Relaxed point defects in Rh2CdSe4 (Fd-3m)

Each is one defect in a periodic cell, named by the atoms that it adds and removes. Nearby atoms may have rearranged, and its site needn't be the most stable one. Unless it was free, the lattice is the bulk crystal's, which may come from another functional.

One interstitial H atom (Cd8HRh16Se32, charge +1), loosely relaxed in r2SCAN:
57
Lattice="0 10.6993 0 -10.6993 0 0 0 0 10.6993" pbc="T T T"
Se -8.219 0.169 0.17
Se -10.511 2.485 0.174
Se -2.872 5.527 0.169
Se -5.168 7.83 0.166
Cd -4.018 1.3 1.306
Cd -9.374 6.689 1.306
Se -7.97 2.466 2.44
Se -10.528 0.175 2.487
Se -5.169 5.544 2.458
Se -2.876 7.827 2.473
Rh -0.038 2.674 2.677
Rh -2.699 5.342 2.66
Rh -5.358 8.019 2.656
Rh -8.036 10.676 2.678
Se -7.85 8.21 2.85
Se -2.493 2.855 2.858
Se -0.22 5.187 2.852
Se -5.541 10.5 2.856
H -9.176 3.306 3.031
Cd -1.351 9.346 4.007
Cd -6.566 4.11 4.114
Se -5.55 8.193 5.149
Se -0.21 2.853 5.176
Se -2.515 5.153 5.158
Se -7.846 10.493 5.163
Rh -2.687 2.658 5.343
Rh -0.029 5.342 5.34
Rh -8.039 8.012 5.337
Rh -5.36 10.675 5.343
Se -2.872 0.171 5.527
Se -5.159 2.454 5.541
Se -8.24 5.53 5.526
Se -10.525 7.827 5.529
Cd -9.378 1.308 6.694
Cd -4.024 6.686 6.69
Se -5.168 0.166 7.833
Se -2.87 2.47 7.827
Se -10.526 5.526 7.828
Se -8.221 7.822 7.823
Rh -5.354 2.656 8.014
Rh -8.037 5.336 8.009
Rh -0.008 8.012 8.015
Rh -2.681 10.684 8.012
Se -7.847 2.849 8.201
Se -5.546 5.148 8.188
Se -2.492 8.2 8.201
Se -0.196 10.498 8.207
Cd -1.344 4.005 9.346
Cd -6.694 9.346 9.341
Se -5.53 2.858 10.493
Se -7.842 5.155 10.494
Se -0.199 8.208 10.501
Se -2.491 10.494 10.498
Rh -8.015 2.672 10.675
Rh -5.357 5.343 10.674
Rh -2.683 8.011 10.686
Rh -0.008 10.693 10.695

One interstitial H atom (Cd8HRh16Se32, charge -1), loosely relaxed in r2SCAN:
57
Lattice="0 10.6993 0 -10.6993 0 0 0 0 10.6993" pbc="T T T"
Se -8.191 0.136 0.162
Se -10.481 2.421 0.164
Se -2.855 5.537 0.194
Se -5.183 7.806 0.159
Cd -9.276 6.678 1.246
Cd -3.937 1.372 1.377
Se -8.19 2.418 2.457
H -10.519 4.108 2.494
Se -5.209 5.493 2.472
Se -2.966 7.879 2.466
Se -10.483 10.685 2.458
Rh -10.647 2.58 2.623
Rh -5.394 8.003 2.647
Rh -2.719 5.432 2.69
Rh -7.995 10.652 2.652
Se -2.391 2.949 2.812
Se -5.509 10.506 2.826
Se -7.852 8.183 2.866
Se -0.354 6.002 3.027
Cd -6.724 3.967 3.995
Cd -1.28 9.208 3.954
Se -0.141 2.948 5.066
Se -5.53 8.199 5.138
Se -7.816 10.51 5.148
Se -2.512 5.169 5.185
Rh -2.629 2.684 5.302
Rh -5.312 10.688 5.314
Rh -0.018 5.431 5.393
Rh -8.019 8.02 5.362
Se -2.803 0.168 5.474
Se -5.125 2.476 5.495
Se -8.223 5.536 5.527
Se -10.491 7.879 5.639
Cd -9.403 1.372 6.61
Cd -4.021 6.7 6.693
Se -5.124 0.166 7.799
Se -2.823 2.476 7.799
Se -10.495 5.493 7.884
Se -8.186 7.806 7.857
Rh -5.314 2.649 7.989
Rh -8.004 5.311 8.013
Rh -2.64 10.688 7.985
Rh -10.673 8.003 8.066
Se -7.811 2.817 8.172
Se -5.514 5.135 8.187
Se -2.464 8.2 8.201
Se -0.154 10.505 8.18
Cd -6.649 9.361 9.323
Cd -1.321 3.967 9.398
Se -5.501 2.817 10.486
Se -7.814 5.096 10.488
Se -0.196 8.184 10.524
Se -2.475 10.511 10.491
Rh -7.994 2.615 10.667
Rh -5.34 5.311 10.679
Rh -2.69 8.021 10.692
Rh -10.679 10.652 10.668

One interstitial H atom (Cd8HRh16Se32, atomic moments summing to 0.8 μB), loosely relaxed in r2SCAN:
57
Lattice="0 10.6993 0 -10.6993 0 0 0 0 10.6993" pbc="T T T"
Se -8.193 0.151 0.165
Se -10.497 2.429 0.165
Se -2.856 5.531 0.182
Se -5.167 7.816 0.178
Cd -9.24 6.805 1.214
Cd -3.979 1.352 1.351
H -10.406 4.217 2.379
Se -10.475 0.034 2.451
Se -8.192 2.429 2.471
Se -5.171 5.507 2.483
Se -2.887 7.858 2.471
Rh -10.672 2.55 2.646
Rh -2.691 5.39 2.676
Rh -5.345 8.012 2.668
Rh -7.993 10.659 2.66
Se -2.44 2.895 2.833
Se -5.507 10.505 2.849
Se -0.25 5.648 2.921
Se -7.805 8.197 2.873
Cd -6.696 3.976 4.001
Cd -1.334 9.325 4.008
Se -0.161 2.894 5.115
Se -2.499 5.163 5.174
Se -5.525 8.202 5.158
Se -7.822 10.505 5.156
Rh -2.654 2.68 5.327
Rh -5.329 10.689 5.336
Rh -0.001 5.39 5.362
Rh -8.015 8.016 5.355
Se -2.84 0.188 5.511
Se -5.143 2.477 5.517
Se -8.209 5.531 5.53
Se -10.496 7.858 5.559
Cd -9.378 1.352 6.652
Cd -4.022 6.68 6.695
Se -5.149 0.176 7.823
Se -2.845 2.478 7.818
Se -10.509 5.507 7.844
Se -8.205 7.816 7.842
Rh -5.334 2.661 8.007
Rh -8.02 5.324 8.018
Rh -10.694 8.012 8.018
Rh -2.663 10.689 8.002
Se -7.823 2.835 8.193
Se -5.532 5.147 8.202
Se -2.483 8.203 8.196
Se -0.177 10.505 8.179
Cd -6.661 9.349 9.335
Cd -1.328 3.977 9.369
Se -5.522 2.834 10.498
Se -7.826 5.121 10.503
Se -0.201 8.197 10.479
Se -2.481 10.505 10.496
Rh -8.009 2.632 10.682
Rh -5.342 5.324 10.691
Rh -2.682 8.016 10.687
Rh -10.686 10.659 10.666
